Relaxed structures: Pnma Co2Si(001) on P42/mnm ZnSb2O6(100)

5 cells of Co2Si(001) on 2 of ZnSb2O6(100), with [100] along [010]; the film is strained by +1.7% and −2.7% in the plane and +0.4% along its normal. The learned potential PET-MAD placed the film on the substrate, for up to three pairs of terminations. DFT then relaxed up to 6 Å on each side of the interface, with the rest of the substrate held and the rest of the film rigid, and the same atoms of each slab alone.

The interface (80 Co, 96 O, 32 Sb, 40 Si and 16 Zn atoms), relaxed in r2SCAN+rVV10:
264
Lattice="4.6675 0 0 0 18.598 0 0 0 46.08" pbc="T T F"
O 2.943 2.947 6.745
O 2.948 6.352 6.746
O 2.943 12.246 6.745
O 2.948 15.651 6.746
O 3.112 0 6.907
O 3.112 9.299 6.907
Zn 2.572 4.65 7.584
Zn 2.572 13.949 7.584
Sb 2.387 1.566 7.894
Sb 2.388 7.731 7.893
Sb 2.387 10.865 7.894
Sb 2.388 17.03 7.893
O 1.287 0 8.609
O 1.287 9.299 8.609
O 1.242 3.003 8.687
O 1.242 6.295 8.685
O 1.242 12.302 8.687
O 1.242 15.594 8.685
O 3.711 4.65 9.312
O 3.711 13.949 9.312
O 3.666 1.577 9.358
O 3.665 7.724 9.358
O 3.666 10.876 9.358
O 3.665 17.023 9.358
Zn 0.031 0.002 10.246
Sb 4.65 3.098 10.193
Sb 4.65 6.203 10.192
Zn 0.031 9.3 10.246
Sb 4.65 12.397 10.193
Sb 4.65 15.502 10.192
O 0.945 1.612 11.115
O 0.886 4.651 11.064
O 0.945 7.689 11.114
O 0.945 10.911 11.115
O 0.886 13.95 11.064
O 0.945 16.988 11.114
O 3.271 3.051 11.626
O 3.272 6.248 11.628
O 3.271 12.35 11.626
O 3.272 15.547 11.628
O 3.228 0.001 11.67
O 3.228 9.3 11.67
Sb 2.334 1.559 12.544
Zn 2.334 4.65 12.544
Sb 2.334 7.74 12.544
Sb 2.334 10.858 12.544
Zn 2.334 13.948 12.544
Sb 2.334 17.039 12.544
O 1.449 0 13.429
O 1.449 9.299 13.429
O 1.404 3.04 13.474
O 1.404 6.259 13.474
O 1.404 12.339 13.474
O 1.404 15.558 13.474
O 3.737 1.609 13.948
O 3.737 7.689 13.948
O 3.737 10.909 13.948
O 3.737 16.988 13.948
O 3.783 4.65 13.994
O 3.783 13.948 13.994
Zn 0 0 14.878
Sb 0 3.091 14.878
Sb 0 6.208 14.878
Zn 0 9.299 14.878
Sb 0 12.39 14.878
Sb 0 15.507 14.878
O 0.93 1.609 15.808
O 0.885 4.65 15.763
O 0.93 7.689 15.808
O 0.93 10.909 15.808
O 0.885 13.948 15.763
O 0.93 16.988 15.808
O 3.218 0 16.327
O 3.264 3.04 16.282
O 3.264 6.259 16.282
O 3.218 9.299 16.327
O 3.264 12.339 16.282
O 3.264 15.558 16.282
Sb 2.334 1.559 17.212
Zn 2.334 4.65 17.212
Sb 2.334 7.74 17.212
Sb 2.334 10.858 17.212
Zn 2.334 13.948 17.212
Sb 2.334 17.039 17.212
O 1.449 0 18.096
O 1.404 3.04 18.142
O 1.404 6.259 18.142
O 1.449 9.299 18.096
O 1.404 12.339 18.142
O 1.404 15.558 18.142
O 3.737 1.609 18.616
O 3.737 7.689 18.616
O 3.737 10.909 18.616
O 3.737 16.988 18.616
O 3.783 4.65 18.661
O 3.783 13.948 18.661
Zn 0 0 19.546
Sb 0 3.091 19.546
Sb 0 6.208 19.546
Zn 0 9.299 19.546
Sb 0 12.39 19.546
Sb 0 15.507 19.546
O 0.895 1.618 20.542
O 0.873 4.648 20.468
O 0.888 7.69 20.521
O 0.888 10.908 20.521
O 0.873 13.95 20.468
O 0.895 16.98 20.542
O 3.247 6.246 20.93
O 3.15 9.299 20.873
O 3.247 12.352 20.93
O 3.188 -0.001 20.981
O 3.251 3.054 20.967
O 3.251 15.543 20.967
Sb 2.356 7.751 21.832
Sb 2.356 10.847 21.832
Sb 2.342 1.559 21.887
Zn 2.356 4.664 21.886
Zn 2.356 13.933 21.887
Sb 2.342 17.038 21.887
O 1.509 -0.001 22.866
O 1.517 6.302 22.9
O 1.608 9.299 22.886
O 1.517 12.295 22.901
O 1.537 3.028 22.991
O 1.536 15.569 22.991
O 3.826 1.577 23.234
O 3.822 7.797 23.182
O 3.822 10.8 23.182
O 3.826 17.021 23.234
O 3.934 4.716 23.278
O 3.934 13.881 23.277
Zn 4.634 0 24.189
Sb 4.633 3.103 24.215
Sb 0.021 6.361 24.218
Sb 0.021 12.236 24.218
Sb 4.632 15.494 24.216
Zn 3.033 9.297 24.441
O 2.498 7.705 25.495
O 2.498 10.888 25.496
O 2.678 1.194 25.897
O 2.702 4.682 25.94
O 2.702 13.908 25.939
O 2.677 17.396 25.897
Co 4.229 3.692 26.52
Co 4.229 14.899 26.52
Si 1.579 18.594 26.484
Co 4.09 18.593 26.542
Co 4.107 7.49 26.567
Co 4.107 11.101 26.568
Si 1.659 3.787 26.926
Si 1.633 7.531 26.914
Si 1.633 11.06 26.914
Si 1.659 14.803 26.926
Co 2.869 1.932 27.597
Co 2.924 5.643 27.621
Co 2.924 12.948 27.621
Co 2.869 16.659 27.597
Co 2.989 9.295 27.784
Co 0.581 1.865 27.987
Co 0.607 5.644 28.033
Co 0.634 9.295 28
Co 0.608 12.946 28.033
Co 0.581 16.725 27.988
Si 4.174 3.72 28.813
Si 4.175 14.87 28.813
Si 4.201 18.594 28.847
Si 4.176 7.447 28.873
Si 4.176 11.143 28.873
Co 1.925 18.594 29.027
Co 1.919 3.716 29.156
Co 1.936 7.447 29.175
Co 1.937 11.143 29.175
Co 1.92 14.873 29.156
Co 3.535 1.853 30
Co 3.556 5.562 30.016
Co 3.557 13.028 30.016
Co 3.536 16.737 30
Co 3.568 9.295 30.08
Si 1.301 1.834 30.274
Si 1.313 5.569 30.315
Si 1.314 9.295 30.326
Si 1.314 13.02 30.315
Si 1.301 16.756 30.274
Co 0.22 3.704 31.096
Co 0.228 7.424 31.115
Co 0.228 11.166 31.115
Co 0.22 14.886 31.096
Co 0.216 18.594 31.093
Co 2.555 3.715 31.543
Co 2.555 14.875 31.543
Co 2.548 18.594 31.511
Co 2.56 7.429 31.558
Co 2.56 11.162 31.558
Si 3.647 1.855 32.337
Si 3.647 5.575 32.337
Si 3.647 9.294 32.337
Si 3.647 13.014 32.337
Si 3.647 16.733 32.337
Co 1.221 1.857 32.617
Co 1.221 5.577 32.617
Co 1.221 9.297 32.617
Co 1.221 13.016 32.617
Co 1.221 16.736 32.617
Co 4.269 3.711 33.526
Co 4.269 7.43 33.526
Co 4.269 11.15 33.526
Co 4.269 14.869 33.526
Co 4.269 18.589 33.526
Si 1.84 3.714 33.807
Si 1.84 7.433 33.807
Si 1.84 11.153 33.807
Si 1.84 14.873 33.807
Si 1.84 18.592 33.807
Co 2.92 1.855 34.58
Co 2.92 5.574 34.58
Co 2.92 9.294 34.58
Co 2.92 13.014 34.58
Co 2.92 16.733 34.58
Co 0.584 1.854 35.009
Co 0.584 5.574 35.009
Co 0.584 9.294 35.009
Co 0.584 13.013 35.009
Co 0.584 16.733 35.009
Si 4.202 3.714 35.835
Si 4.202 7.434 35.835
Si 4.202 11.153 35.835
Si 4.202 14.873 35.835
Si 4.202 18.593 35.835
Co 1.953 3.714 36.114
Co 1.953 7.433 36.114
Co 1.953 11.153 36.114
Co 1.953 14.873 36.114
Co 1.953 18.592 36.114
Co 3.555 1.854 36.951
Co 3.555 5.574 36.951
Co 3.555 9.293 36.951
Co 3.555 13.013 36.951
Co 3.555 16.733 36.951
Si 1.27 1.855 37.209
Si 1.27 5.575 37.209
Si 1.27 9.294 37.209
Si 1.27 13.014 37.209
Si 1.27 16.733 37.209
Co 0.211 3.714 38.133
Co 0.211 7.434 38.133
Co 0.211 11.153 38.133
Co 0.211 14.873 38.133
Co 0.211 18.593 38.133
Co 2.576 3.713 38.491
Co 2.576 7.432 38.491
Co 2.576 11.152 38.491
Co 2.576 14.871 38.491
Co 2.576 18.591 38.491
Si 3.794 1.854 39.255
Si 3.794 5.574 39.255
Si 3.794 9.293 39.255
Si 3.794 13.013 39.255
Si 3.794 16.733 39.255
Co 1.411 1.851 39.388
Co 1.411 5.571 39.388
Co 1.411 9.291 39.388
Co 1.411 13.01 39.388
Co 1.411 16.73 39.388

The strained slab of Pnma Co2Si(001) alone (80 Co and 40 Si atoms), relaxed in r2SCAN+rVV10:
120
Lattice="4.6675 0 0 0 18.598 0 0 0 25.92" pbc="T T F"
Co 4.182 3.714 6.581
Co 4.182 7.434 6.581
Co 4.182 11.153 6.581
Co 4.182 14.873 6.581
Co 4.182 18.593 6.581
Si 1.803 3.714 6.728
Si 1.802 7.434 6.728
Si 1.802 11.153 6.728
Si 1.802 14.873 6.728
Si 1.802 18.593 6.728
Co 2.963 1.854 7.525
Co 2.963 5.574 7.525
Co 2.963 9.293 7.525
Co 2.963 13.013 7.525
Co 2.963 16.733 7.525
Co 0.671 1.854 7.84
Co 0.671 5.574 7.84
Co 0.671 9.294 7.84
Co 0.671 13.013 7.84
Co 0.671 16.733 7.84
Si 4.241 3.714 8.769
Si 4.241 7.434 8.769
Si 4.241 11.153 8.769
Si 4.241 14.873 8.769
Si 4.241 18.593 8.769
Co 1.966 3.714 9.048
Co 1.966 7.434 9.048
Co 1.966 11.153 9.048
Co 1.966 14.873 9.048
Co 1.966 18.593 9.048
Co 3.571 1.854 9.911
Co 3.571 5.574 9.911
Co 3.571 9.294 9.911
Co 3.571 13.013 9.911
Co 3.571 16.733 9.911
Si 1.318 1.854 10.17
Si 1.318 5.574 10.17
Si 1.318 9.293 10.17
Si 1.318 13.013 10.17
Si 1.318 16.733 10.17
Co 0.245 3.714 11.009
Co 0.245 7.434 11.009
Co 0.245 11.153 11.009
Co 0.245 14.873 11.009
Co 0.245 18.593 11.009
Co 2.576 3.715 11.432
Co 2.576 7.434 11.432
Co 2.576 11.154 11.432
Co 2.576 14.873 11.432
Co 2.576 18.593 11.432
Si 3.677 1.854 12.226
Si 3.677 5.573 12.226
Si 3.677 9.293 12.226
Si 3.677 13.012 12.226
Si 3.677 16.732 12.226
Co 1.251 1.856 12.506
Co 1.251 5.576 12.506
Co 1.251 9.295 12.506
Co 1.251 13.015 12.506
Co 1.251 16.735 12.506
Co 4.298 3.709 13.415
Co 4.298 7.429 13.415
Co 4.298 11.148 13.415
Co 4.298 14.868 13.415
Co 4.298 18.587 13.415
Si 1.87 3.712 13.696
Si 1.87 7.432 13.696
Si 1.87 11.152 13.696
Si 1.87 14.871 13.696
Si 1.87 18.591 13.696
Co 2.95 1.853 14.469
Co 2.95 5.573 14.469
Co 2.95 9.293 14.469
Co 2.95 13.012 14.469
Co 2.95 16.732 14.469
Co 0.614 1.853 14.898
Co 0.614 5.573 14.898
Co 0.614 9.292 14.898
Co 0.614 13.012 14.898
Co 0.614 16.732 14.898
Si 4.232 3.713 15.724
Si 4.232 7.432 15.724
Si 4.232 11.152 15.724
Si 4.232 14.872 15.724
Si 4.232 18.591 15.724
Co 1.983 3.712 16.003
Co 1.983 7.432 16.003
Co 1.983 11.152 16.003
Co 1.983 14.871 16.003
Co 1.983 18.591 16.003
Co 3.584 1.853 16.84
Co 3.584 5.572 16.84
Co 3.584 9.292 16.84
Co 3.584 13.011 16.84
Co 3.584 16.731 16.84
Si 1.3 1.854 17.098
Si 1.3 5.573 17.098
Si 1.3 9.293 17.098
Si 1.3 13.012 17.098
Si 1.3 16.732 17.098
Co 0.241 3.713 18.022
Co 0.241 7.432 18.022
Co 0.241 11.152 18.022
Co 0.241 14.872 18.022
Co 0.241 18.591 18.022
Co 2.606 3.711 18.38
Co 2.606 7.431 18.38
Co 2.606 11.15 18.38
Co 2.606 14.87 18.38
Co 2.606 18.59 18.38
Si 3.824 1.853 19.144
Si 3.824 5.572 19.144
Si 3.824 9.292 19.144
Si 3.824 13.012 19.144
Si 3.824 16.731 19.144
Co 1.44 1.85 19.276
Co 1.44 5.57 19.276
Co 1.44 9.289 19.276
Co 1.44 13.009 19.276
Co 1.44 16.728 19.276
